Relaxed point defects in MgNiBi (F-43m)

Each is one defect in a periodic cell, named by the atoms that it adds and removes. Nearby atoms may have rearranged, and its site needn't be the most stable one. Unless it was free, the lattice is the bulk crystal's, which may come from another functional.

One interstitial Mg atom (Bi4Mg5Ni4), relaxed in r2SCAN with the lattice free:
13
Lattice="0 0 -6.33 6.33 0 0 0 -6.33 0" pbc="T T T"
Bi 3.229 -6.328 -6.275
Bi 6.29 -3.06 -6.275
Mg 3.249 -3.04 -6.255
Mg 6.27 -0.018 -6.255
Ni 1.594 -4.694 -4.744
Ni 4.759 -1.529 -4.744
Bi 6.29 -6.328 -3.213
Bi 3.229 -3.06 -3.213
Mg 6.27 -3.04 -3.233
Mg 3.249 -0.018 -3.233
Mg 1.594 -4.694 -1.579
Ni 4.759 -4.694 -1.579
Ni 1.594 -1.529 -1.579
